Relaxed surfaces of AgAlMgBeTe4 (I-4)

Miller indices refer to the conventional cell with roughly a = 6.3 Å, c = 11.9 Å. A slab's termination, or an adsorbate's site, needn't be the most stable one. Unless it was free, the lattice is the bulk crystal's, which may come from another functional.

A (110) slab (3 Ag, 3 Al, 3 Be, 3 Mg and 12 Te atoms), relaxed in r2SCAN with the first 8 atoms held:
24
Lattice="7.4186 0 0 -2.1406 7.1031 0 0 0 25.7581" pbc="T T F"
Te 3.765 2.467 11.625
Be 3.709 0 11.722
Mg -1.07 3.552 11.722
Te -0.777 6.338 11.819
Te 2.772 6.33 13.735
Al 0 0 13.934
Ag 2.639 3.552 13.934
Te 0.017 2.623 14.133
Te -1.046 5.974 6.823
Te 3.9 2.883 7.328
Mg 3.23 0.184 7.862
Be 6.075 3.91 7.863
Te 0.121 2.684 9.335
Ag -1.919 6.901 9.277
Al 2.61 3.573 9.5
Te 2.751 6.186 9.767
Te -0.969 6.004 16.005
Te 4.019 2.753 16.244
Be -1.04 3.543 16.187
Mg 1.625 7.065 16.214
Ag 7 0.216 17.786
Al 2.279 3.871 17.773
Te -0.01 2.878 18.298
Te 2.549 6.205 18.703

A (110) slab (6 Ag, 6 Al, 6 Be, 6 Mg and 24 Te atoms), relaxed in r2SCAN:
48
Lattice="8.8494 0 0 0 11.9093 0 0 0 27.6741" pbc="T T F"
Te 4.596 10.818 6.888
Te 0.397 4.617 7.034
Be 1.463 3.018 8.126
Mg 4.342 8.786 8.537
Al 4.593 0.066 9.128
Te 6.876 7.52 9.126
Al 0.024 5.79 9.302
Te 2.196 1.328 9.432
Te 6.452 1.854 9.351
Te 2.076 7.498 9.578
Ag 8.496 0.225 9.921
Ag 4.557 6.298 9.941
Te 4.304 10.309 11.32
Be 6.646 2.879 11.526
Te 8.63 4.387 11.526
Mg 6.659 8.74 11.637
Be 2.269 8.843 11.584
Mg 2.151 2.946 11.71
Te 0.203 10.203 11.744
Te 4.608 4.286 11.77
Te 6.746 1.456 13.563
Te 2.33 7.42 13.619
Ag 4.421 11.831 13.766
Al 8.845 11.809 13.809
Ag 0.003 5.876 13.908
Al 4.43 5.854 13.865
Te 2.095 1.465 14.055
Te 6.528 7.411 14.111
Te 4.222 4.248 15.93
Te 8.666 10.24 15.904
Mg 6.615 2.785 16.037
Mg 2.274 8.901 15.964
Be 2.156 2.888 16.09
Be 6.628 8.834 16.148
Te 4.644 10.342 16.149
Te 0.12 4.354 16.354
Ag 8.717 0.343 17.734
Ag 4.778 6.18 17.753
Te 2.349 1.543 18.096
Te 2.229 7.283 18.242
Te 6.822 7.809 18.323
Al 4.401 11.745 18.372
Te 6.398 1.565 18.548
Al 8.682 6.021 18.546
Mg 0.082 2.831 19.137
Be 2.962 8.973 19.548
Te 4.028 10.572 20.64
Te 8.678 4.864 20.787

A (102) slab (5 Ag, 5 Al, 5 Be, 5 Mg and 20 Te atoms), relaxed in r2SCAN with the first 8 atoms held:
40
Lattice="6.2575 0 0 0 17.2759 0 0 0 23.3162" pbc="T T F"
Te 4.484 6.06 11.519
Te 4.765 10.564 11.514
Mg 0 3.891 11.613
Ag 0 8.21 11.613
Be 0 12.529 11.613
Te 4.903 14.593 11.618
Al 0 16.848 11.613
Te 4.621 1.622 11.803
Te 4.904 1.793 6.917
Te 4.586 15.222 7.004
Te 4.387 10.527 7.112
Te 4.44 6.027 7.39
Ag 5.679 12.881 7.806
Be 5.795 17.03 7.846
Al 5.829 3.923 7.92
Mg 5.777 8.384 8.023
Ag 3.403 1.807 9.278
Mg 3.174 14.807 9.314
Te 1.672 4.088 9.389
Al 3.165 10.539 9.377
Te 1.382 17.03 9.387
Be 3.092 6.139 9.466
Te 1.82 8.229 9.493
Te 1.489 12.55 9.622
Te 1.439 12.535 13.633
Te 1.658 16.889 13.685
Te 1.745 3.702 13.789
Al 3.148 5.905 13.831
Mg 3.098 10.285 13.757
Be 3.145 1.642 13.881
Te 1.522 8.019 13.916
Ag 3.417 14.656 13.996
Be 5.825 8.07 15.228
Ag 5.746 3.674 15.364
Al 5.804 12.382 15.354
Mg 5.714 16.703 15.365
Te 4.638 6.161 15.931
Te 4.194 1.541 16.024
Te 4.782 10.111 16.017
Te 4.7 14.347 16.472

A (101) slab (6 Ag, 6 Al, 6 Be, 6 Mg and 24 Te atoms), relaxed in r2SCAN with the first 22 atoms held:
48
Lattice="7.4186 0 0 -2.1406 11.3475 0 0 0 31.0182" pbc="T T F"
Te -0.017 1.654 11.89
Te 2.622 7.327 11.89
Ag 4.78 1.227 12.739
Ag 0 6.901 12.739
Te 3.654 3.708 13.339
Te -1.126 9.381 13.339
Mg 1.07 2.953 14.124
Mg 3.709 8.627 14.124
Te -0.133 5.317 15.031
Te 2.506 10.991 15.031
Al 4.78 4.678 15.509
Al 0 10.352 15.509
Te 0.777 1.133 16.236
Te 3.416 6.807 16.236
Be 5.85 0.73 16.894
Be 1.07 6.403 16.894
Te 4.763 2.881 17.43
Te -0.017 8.555 17.43
Ag 2.141 2.455 18.279
Ag 4.78 8.129 18.279
Te 1.015 4.935 18.879
Te 3.654 10.609 18.879
Te 1.701 8.129 7.644
Te 6.274 2.819 7.658
Ag 7.008 0.362 8.072
Mg -0.477 7.491 9.043
Mg 4.116 2.061 9.21
Te 2.482 4.245 9.374
Te 5.201 9.609 9.582
Al 2.613 8.99 9.844
Al 0.061 3.428 9.922
Te 6.048 5.514 10.734
Te 1.308 11.182 10.686
Be 3.636 5.174 11.323
Be -1.056 10.866 11.38
Mg 1.103 9.811 19.645
Mg 5.89 4.134 19.721
Te 1.999 0.797 20.514
Te 4.546 6.518 20.561
Al 6.853 0.34 21.061
Al 2.064 5.728 21.144
Te 0.637 7.92 21.728
Be 3.195 2.406 21.806
Te 5.59 2.459 21.936
Be 5.67 8.103 21.885
Ag 2.501 9.34 22.88
Te 2.026 4.037 23.014
Te 5.007 10.018 23.111

A (001) slab (3 Ag, 3 Al, 3 Be, 3 Mg and 12 Te atoms), relaxed in r2SCAN with the first 14 atoms held:
24
Lattice="6.2575 0 0 0 6.2575 0 0 0 32.264" pbc="T T F"
Te 1.355 1.636 11.728
Te 4.903 4.621 11.728
Mg 3.129 0 13.155
Be 0 3.129 13.155
Te 4.765 1.774 14.581
Te 1.492 4.484 14.581
Ag 0 0 16.132
Al 3.129 3.129 16.132
Te 1.774 1.492 17.683
Te 4.484 4.765 17.683
Be 3.129 0 19.109
Mg 0 3.129 19.109
Te 4.621 1.355 20.536
Te 1.636 4.903 20.536
Te 4.608 1.242 8.526
Te 1.649 5.015 8.526
Mg 0 3.129 9.411
Ag 3.129 3.129 9.998
Al 0 0 10.073
Al 0 0 22.085
Ag 3.129 3.129 22.148
Be 0 3.129 23.617
Te 1.47 1.447 23.737
Te 4.787 4.81 23.737
